Computed properties of ZrPt6Al (P4/mmm)

This crystal was built from ZrNi6Al (P4/mmm; itself a constructed crystal) by replacing Ni by Pt.

r2SCAN: meta-GGA DFT (our DFT code), gave the structure
PBEsol: plane-wave DFT (our DFT code), relaxed for itself

Computing times, on virtual CPUs of a shared AMD EPYC server
Method | k-points | One run
r2SCAN (our DFT code) | 10×10×5 | 58 s on 1 CPU
PBEsol (our DFT code) | 10×10×5 | 33 s on 1 CPU
rMS-RPBEl (VASP) | 10×10×5 | not given
rSCAN (GPAW) | 10×10×5 | not given
HSE06 (our DFT code) | 8×8×4 | 62 s on 6 CPUs
One run is the wall time to compute the 8-atom cell from scratch, at fixed geometry with those k-points, plus any analysis of its bands, orbitals and charges, which differs between methods.

The resistivity is only the part that phonons cause in a perfect, ordered crystal, by the Boltzmann equation with harmonic phonons and no thermal expansion. In tests, half of 74 compounds measured 1.1 to 2 times r2SCAN's value, or 1.2 to 2.1 times PBEsol's, in part from their defects. A quarter measured more, carbides often several times as much, and a few about a third less than was computed. Spin-orbit coupling is left out, and can matter with Pt: in tests with Ta, W, Re, Ir and Pt, leaving it out put the resistivity 4 to 36% low. The mean over directions is the inverse of the mean conductivity, and is near a polycrystal's value.

The crystal is tetragonal (P4/mmm). Its primitive cell in extended XYZ format, in Å:
8
Lattice="3.9725 0 0 0 3.9725 0 0 0 7.86" pbc="T T T"
Al 0 0 3.93
Pt 1.986 1.986 0
Pt 1.986 1.986 3.93
Pt 0 1.986 2.016
Pt 0 1.986 5.844
Pt 1.986 0 2.016
Pt 1.986 0 5.844
Zr 0 0 0

Property | r2SCAN | PBEsol
Formation energy (eV/atom) | −0.932 | −0.898
Volume per atom (Å³) | 15.50 | 15.26
Resistivity from phonons at 300 K (mean over directions), in μΩ cm | 26.4 | 25.7
Bulk modulus (GPa) | n/a | 250

It has no band gap in r2SCAN, and the states at the Fermi level are mainly Pt d. It has none in HSE06 either. The force field EAM disagrees on the bulk modulus, giving 186 GPa.

At 0 K, r2SCAN finds no imaginary vibration in a supercell of 144 atoms.